Relaxed surfaces of BaMgO2 (P3121)

Miller indices refer to the conventional cell with roughly a = 6.0 Å, c = 6.8 Å. A slab's termination, or an adsorbate's site, needn't be the most stable one. Unless it was free, the lattice is the bulk crystal's, which may come from another functional.

A (01-12) slab (18 Ba, 18 Mg and 36 O atoms), relaxed in r2SCAN with the first 26 atoms held:
72
Lattice="5.9013 0 0 0 12.2507 0 0 0 32.4537" pbc="T T F"
O 0.806 5.096 13.285
O 3.757 0.409 13.534
O 0.493 9.032 13.836
Mg 4.648 8.578 14.561
O 4.602 3.143 14.692
Ba 1.932 2.792 14.785
Mg 5.457 4.885 14.818
Ba 2.037 11.01 14.818
O 4.602 6.626 14.944
Ba 1.932 6.977 14.852
Mg 4.648 1.191 15.076
O 0.493 0.737 15.801
O 3.757 9.36 16.102
O 0.806 4.673 16.351
O 3.444 1.046 16.653
Mg 1.697 0.592 17.378
O 1.651 7.407 17.509
Ba 4.988 3.023 17.635
Ba 4.883 7.056 17.602
Mg 2.507 9.149 17.635
Ba 4.883 11.241 17.669
O 1.651 10.891 17.762
Mg 1.697 5.455 17.893
O 3.444 5.001 18.618
O 0.806 1.374 18.919
O 3.757 8.937 19.169
O 3.272 4.399 8.214
O 0.752 0.421 8.601
Ba 1.953 6.313 8.826
Mg 4.934 0.025 9.145
Ba 1.979 2.536 9.123
O 4.422 6.958 9.319
O 4.611 10.396 9.345
Ba 1.979 10.731 9.343
Mg 4.583 4.984 9.478
Mg 5.208 8.624 9.489
O 0.477 4.548 10.17
O 3.709 0.779 10.4
O 0.885 8.505 10.582
O 3.512 4.778 11.205
Mg 1.709 4.345 11.736
O 1.657 11.137 11.923
Mg 2.489 0.649 11.976
Ba 4.884 2.741 12.021
Ba 4.995 6.696 12.034
O 1.65 2.383 12.135
Ba 4.895 10.82 12.108
Mg 1.707 9.168 12.24
O 3.452 8.761 12.988
O 0.501 5.273 19.466
Mg 4.657 4.866 20.214
Ba 1.944 3.213 20.346
O 4.6 11.65 20.319
Ba 2.044 7.337 20.419
Ba 1.934 11.292 20.433
Mg 5.44 1.133 20.477
O 4.608 2.896 20.531
Mg 4.66 9.689 20.717
O 0.561 9.255 21.249
O 3.835 5.528 21.872
O 0.758 1.003 22.053
O 3.427 9.486 22.284
Mg 2.257 5.41 22.964
Mg 1.632 9.049 22.976
Ba 4.93 3.302 23.11
O 1.661 3.638 23.109
O 1.471 7.076 23.135
Mg 1.983 1.758 23.309
Ba 4.93 11.497 23.331
Ba 4.903 7.72 23.628
O 3.703 1.361 23.853
O 0.321 9.634 24.24
